Relaxed surfaces of Mn13Ta14Zr3 (P4/mmm)

Miller indices refer to the conventional cell with roughly a = 3.1 Å, c = 49.0 Å. A slab's termination, or an adsorbate's site, needn't be the most stable one. Unless it was free, the lattice is the bulk crystal's, which may come from another functional.

A (001) slab (Mn13Ta14Zr3), relaxed in r2SCAN with the first 25 atoms held:
30
Lattice="3.0493 0 0 0 3.0493 0 0 0 61.3318" pbc="T T F"
Ta 1.525 1.525 12.66
Mn 0 0 14.173
Ta 1.525 1.525 15.698
Mn 0 0 17.218
Ta 1.525 1.525 18.741
Mn 0 0 20.261
Ta 1.525 1.525 21.784
Mn 0 0 23.304
Ta 1.525 1.525 24.827
Mn 0 0 26.348
Ta 1.525 1.525 27.869
Mn 0 0 29.391
Ta 1.525 1.525 30.912
Mn 0 0 32.434
Ta 1.525 1.525 33.955
Mn 0 0 35.477
Ta 1.525 1.525 36.998
Mn 0 0 38.521
Ta 1.525 1.525 40.041
Mn 0 0 41.564
Ta 1.525 1.525 43.084
Mn 0 0 44.608
Ta 1.525 1.525 46.121
Mn 0 0 47.656
Ta 1.525 1.525 49.151
Zr 0 0 7.595
Ta 1.525 1.525 9.626
Mn 0 0 11.129
Zr 0 0 51.307
Zr 1.525 1.525 53.618
